Relaxed structures: I222 Ag2BaSnS4(010) on P-3m1 CaMg2As2(10-11)

2 cells of Ag2BaSnS4(010) on 3 of CaMg2As2(10-11), with [101] along [1-10-1]; the film is strained by −0.7% and −5.0% in the plane and +4.3% along its normal. The learned potential PET-MAD placed the film on the substrate, for up to three pairs of terminations. DFT then relaxed up to 6 Å on each side of the interface, with the rest of the substrate held and the rest of the film rigid, and the same atoms of each slab alone.

The interface (28 Ag, 36 As, 14 Ba, 18 Ca, 36 Mg, 56 S and 14 Sn atoms), relaxed in r2SCAN+rVV10:
202
Lattice="-6.5032 -8.031 0 6.5032 -8.031 0 0 0 60.48" pbc="T T F"
Mg -2.169 -12.252 7.388
Mg 2.166 -12.252 7.388
Mg -0.001 -4.221 7.388
As -0.001 -10.919 7.821
As -2.169 -2.888 7.821
As 2.167 -2.888 7.821
Ca -2.168 -8.727 8.188
Ca 2.167 -8.727 8.188
Ca -0.001 -0.696 8.188
As -4.337 -6.639 8.366
As -0.002 -6.639 8.366
As 4.334 -6.639 8.366
Mg -0.001 -13.411 9.184
Mg -2.169 -5.38 9.184
Mg 2.167 -5.38 9.184
Mg -4.336 -10.521 10.44
Mg -0.001 -10.521 10.44
Mg 4.335 -10.521 10.44
As -2.169 -9.185 11.165
As 2.166 -9.185 11.165
As -0.002 -1.154 11.165
Ca -4.336 -7.014 11.448
Ca 0 -7.014 11.448
Ca 4.335 -7.014 11.448
As -0.001 -12.902 11.762
As -2.168 -4.87 11.762
As 2.167 -4.87 11.762
Mg -2.168 -11.585 12.448
Mg 2.168 -11.585 12.448
Mg 0 -3.554 12.448
Mg -2.168 -8.733 13.771
Mg 2.168 -8.733 13.771
Mg 0 -0.702 13.771
As -4.335 -7.425 14.495
As 0 -7.425 14.495
As 4.335 -7.425 14.495
Ca 0 -13.297 14.769
Ca -2.168 -5.266 14.769
Ca 2.168 -5.266 14.769
As -2.168 -11.138 15.043
As 2.168 -11.138 15.043
As 0 -3.107 15.043
Mg -4.335 -9.83 15.767
Mg 0 -9.83 15.767
Mg 4.335 -9.83 15.767
Mg -4.335 -6.978 17.09
Mg 0 -6.978 17.09
Mg 4.335 -6.978 17.09
As 0 -13.7 17.814
As -2.168 -5.669 17.814
As 2.168 -5.669 17.814
Ca -2.168 -11.542 18.088
Ca 2.168 -11.542 18.088
Ca 0 -3.511 18.088
As -4.335 -9.383 18.362
As 0 -9.383 18.362
As 4.335 -9.383 18.362
Mg -2.168 -8.074 19.086
Mg 2.168 -8.074 19.086
Mg 0 -0.043 19.086
Mg 0 -13.254 20.409
Mg -2.168 -5.223 20.409
Mg 2.168 -5.223 20.409
As -2.167 -11.954 21.094
As 2.166 -11.947 21.129
As -0.003 -3.913 21.115
Ca -4.342 -9.781 21.392
Ca 0.001 -9.789 21.413
Ca 4.335 -9.777 21.408
As 0.008 -15.642 21.698
As -2.161 -7.597 21.709
As 2.15 -7.612 21.708
Mg 4.339 -6.322 22.431
Mg -4.348 -6.289 22.464
Mg 0.009 -6.266 22.468
Mg -2.179 -11.432 23.645
Mg 2.179 -11.402 23.7
Mg -0.008 -3.361 23.683
As -4.321 -10.128 24.37
As 4.333 -10.097 24.407
As -0.03 -10.184 24.477
Ca -2.163 -8.066 24.642
Ca 2.151 -8.078 24.736
Ca 0.026 -0.079 24.75
As 4.324 -5.919 25.078
As -4.319 -5.858 25.154
As -0.003 -5.815 25.166
Mg -0.036 -12.577 25.453
Mg 2.204 -4.44 25.514
Mg -2.17 -4.39 25.582
S 1.309 -8.463 27.589
S -3.088 -11.672 27.655
S -5.68 -8.558 27.667
S -2.67 -3.692 27.945
Ag -0.763 -8.601 28.785
Ag -1.038 -11.57 28.864
Sn 2.394 -10.086 28.981
Sn -4.272 -10.028 28.955
Ba -4.274 -6.104 29.033
Ag 5.546 -8.596 29.23
Ba 2.333 -6.074 29.345
Ag -0.82 -3.551 29.403
S -2.697 -8.645 30.189
S 0.87 -11.463 30.281
S 3.621 -8.788 30.622
S 1.141 -3.305 30.697
S -2.203 -12.749 31.469
S -6.058 -7.514 31.463
S 0.368 -7.482 31.463
S -2.304 -4.712 31.467
Ba -0.939 -10.106 32.809
Sn -0.895 -14.158 32.894
Ag 2.288 -12.611 32.883
Ag -4.135 -7.607 32.87
Ag 2.291 -7.604 32.928
Sn -0.952 -6.081 32.894
Ag 2.374 -4.59 32.944
Ba -0.933 -2.085 32.921
S 0.393 -12.739 34.332
S -2.247 -7.493 34.336
S 4.256 -7.493 34.336
S 0.393 -4.708 34.332
S -2.861 -11.509 35.179
S 3.642 -11.509 35.179
S -5.497 -8.73 35.178
S 1.006 -8.73 35.178
Ag -0.928 -11.629 36.622
Sn -4.178 -10.119 36.623
Sn 2.325 -10.119 36.623
Ag -0.925 -8.61 36.621
Ag 5.578 -8.61 36.621
Ba -4.181 -6.103 36.62
Ba 2.322 -6.103 36.62
Ag -0.928 -3.598 36.622
S 1.005 -11.508 38.065
S -2.859 -8.724 38.061
S 3.644 -8.724 38.061
S 1.005 -3.477 38.065
S 0.391 -15.525 38.908
S -2.246 -12.745 38.907
S 0.391 -7.494 38.908
S -2.246 -4.714 38.907
Ag 2.326 -12.625 40.35
Ba -0.929 -10.118 40.349
Ag 2.326 -4.594 40.35
Ba -0.929 -2.087 40.349
Sn -0.926 -14.134 40.352
Ag -4.18 -7.613 40.351
Ag 2.324 -7.613 40.351
Sn -0.926 -6.104 40.352
S 0.393 -12.739 41.79
S -2.247 -7.493 41.794
S 4.256 -7.493 41.794
S 0.393 -4.708 41.79
S -2.861 -11.509 42.637
S 3.642 -11.509 42.637
S -5.497 -8.73 42.636
S 1.006 -8.73 42.636
Ag -0.928 -11.629 44.08
Sn -4.178 -10.119 44.081
Sn 2.325 -10.119 44.081
Ag -0.925 -8.61 44.079
Ag 5.578 -8.61 44.079
Ba -4.181 -6.103 44.078
Ba 2.322 -6.103 44.078
Ag -0.928 -3.598 44.08
S 1.005 -11.508 45.523
S -2.859 -8.724 45.519
S 3.644 -8.724 45.519
S 1.005 -3.477 45.523
S 0.391 -15.525 46.366
S -2.246 -12.745 46.365
S 0.391 -7.494 46.366
S -2.246 -4.714 46.365
Sn -0.926 -14.134 47.804
Ag 2.355 -12.621 47.833
Ag -4.206 -7.628 47.832
Ag 2.297 -7.628 47.832
Sn -0.926 -6.103 47.804
Ag 2.355 -4.59 47.833
Ba -0.93 -10.117 47.854
Ba -0.93 -2.087 47.854
S 0.401 -12.732 49.226
S -2.256 -7.499 49.23
S 4.247 -7.499 49.23
S 0.401 -4.701 49.226
S -2.787 -11.449 50.253
S 3.717 -11.449 50.253
S -5.574 -8.789 50.252
S 0.93 -8.789 50.252
Ba -4.184 -6.103 51.41
Ba 2.319 -6.103 51.41
Ag -0.8 -11.59 51.597
Ag -1.047 -8.647 51.605
Ag 5.456 -8.647 51.605
Ag -0.8 -3.559 51.597
Sn -4.177 -10.118 51.746
Sn 2.326 -10.118 51.746
S 1.09 -11.691 53.058
S -2.945 -8.541 53.055
S 3.558 -8.541 53.055
S 1.09 -3.66 53.058

The strained slab of I222 Ag2BaSnS4(010) alone (28 Ag, 14 Ba, 56 S and 14 Sn atoms), relaxed in r2SCAN+rVV10:
112
Lattice="-6.5032 -8.031 0 6.5032 -8.031 0 0 0 40.32" pbc="T T F"
S -2.958 -11.698 7.441
S -5.414 -8.548 7.442
S 1.089 -8.548 7.442
S -2.957 -3.667 7.441
Sn -4.186 -10.123 8.753
Sn 2.318 -10.123 8.753
Ag -1.069 -11.588 8.902
Ag -0.797 -8.657 8.908
Ag 5.706 -8.657 8.908
Ag -1.069 -3.558 8.903
Ba -4.185 -6.108 9.096
Ba 2.318 -6.108 9.096
S 0.916 -11.456 10.242
S -2.784 -8.791 10.243
S 3.719 -8.791 10.244
S 0.916 -3.425 10.242
S 0.395 -15.533 11.283
S -2.262 -12.744 11.282
S 0.396 -7.502 11.283
S -2.262 -4.713 11.282
Sn -0.934 -14.138 12.711
Ag 2.299 -12.62 12.687
Ba -0.934 -10.123 12.669
Ag -4.162 -7.63 12.685
Ag 2.341 -7.63 12.684
Sn -0.934 -6.107 12.711
Ag 2.298 -4.588 12.685
Ba -0.934 -2.092 12.669
S 0.386 -12.745 14.14
S -2.253 -7.498 14.144
S 4.25 -7.498 14.144
S 0.386 -4.714 14.14
S -2.867 -11.515 14.986
S 3.636 -11.515 14.986
S -5.503 -8.735 14.985
S 1 -8.735 14.985
Ag -0.934 -11.634 16.429
Sn -4.184 -10.124 16.43
Sn 2.319 -10.124 16.43
Ag -0.932 -8.615 16.428
Ag 5.571 -8.615 16.428
Ba -4.187 -6.108 16.427
Ba 2.316 -6.108 16.427
Ag -0.934 -3.603 16.429
S 0.999 -11.513 17.873
S -2.865 -8.729 17.869
S 3.638 -8.729 17.869
S 0.999 -3.482 17.873
S 0.384 -15.53 18.715
S -2.252 -12.75 18.715
S 0.384 -7.499 18.715
S -2.252 -4.719 18.715
Sn -0.933 -14.14 20.159
Ag 2.32 -12.631 20.157
Ba -0.935 -10.124 20.156
Ag -4.186 -7.619 20.158
Ag 2.317 -7.619 20.158
Sn -0.933 -6.109 20.159
Ag 2.32 -4.6 20.157
Ba -0.935 -2.093 20.156
S 0.386 -12.745 21.598
S -2.253 -7.498 21.602
S 4.25 -7.498 21.602
S 0.386 -4.714 21.598
S -2.867 -11.515 22.444
S 3.636 -11.515 22.444
S -5.503 -8.735 22.444
S 1 -8.735 22.444
Ag -0.934 -11.634 23.887
Sn -4.184 -10.124 23.888
Sn 2.319 -10.124 23.888
Ag -0.932 -8.615 23.886
Ag 5.571 -8.615 23.886
Ba -4.187 -6.108 23.885
Ba 2.316 -6.108 23.885
Ag -0.934 -3.603 23.887
S 0.999 -11.513 25.331
S -2.865 -8.729 25.327
S 3.638 -8.729 25.327
S 0.999 -3.482 25.331
S 0.384 -15.53 26.173
S -2.252 -12.75 26.172
S 0.384 -7.499 26.173
S -2.252 -4.719 26.172
Sn -0.932 -14.139 27.611
Ag 2.349 -12.626 27.64
Ag -4.212 -7.633 27.639
Ag 2.291 -7.633 27.639
Sn -0.932 -6.108 27.611
Ag 2.349 -4.595 27.64
Ba -0.936 -10.123 27.661
Ba -0.936 -2.092 27.661
S 0.395 -12.737 29.033
S -2.262 -7.504 29.037
S 4.241 -7.504 29.037
S 0.395 -4.706 29.033
S -2.793 -11.455 30.06
S 3.71 -11.455 30.06
S -5.58 -8.794 30.06
S 0.923 -8.794 30.06
Ba -4.19 -6.108 31.217
Ba 2.313 -6.108 31.217
Ag -0.806 -11.596 31.404
Ag -1.053 -8.652 31.412
Ag 5.45 -8.652 31.412
Ag -0.806 -3.565 31.404
Sn -4.183 -10.124 31.553
Sn 2.32 -10.124 31.553
S 1.084 -11.696 32.865
S -2.951 -8.546 32.862
S 3.552 -8.546 32.862
S 1.084 -3.665 32.865
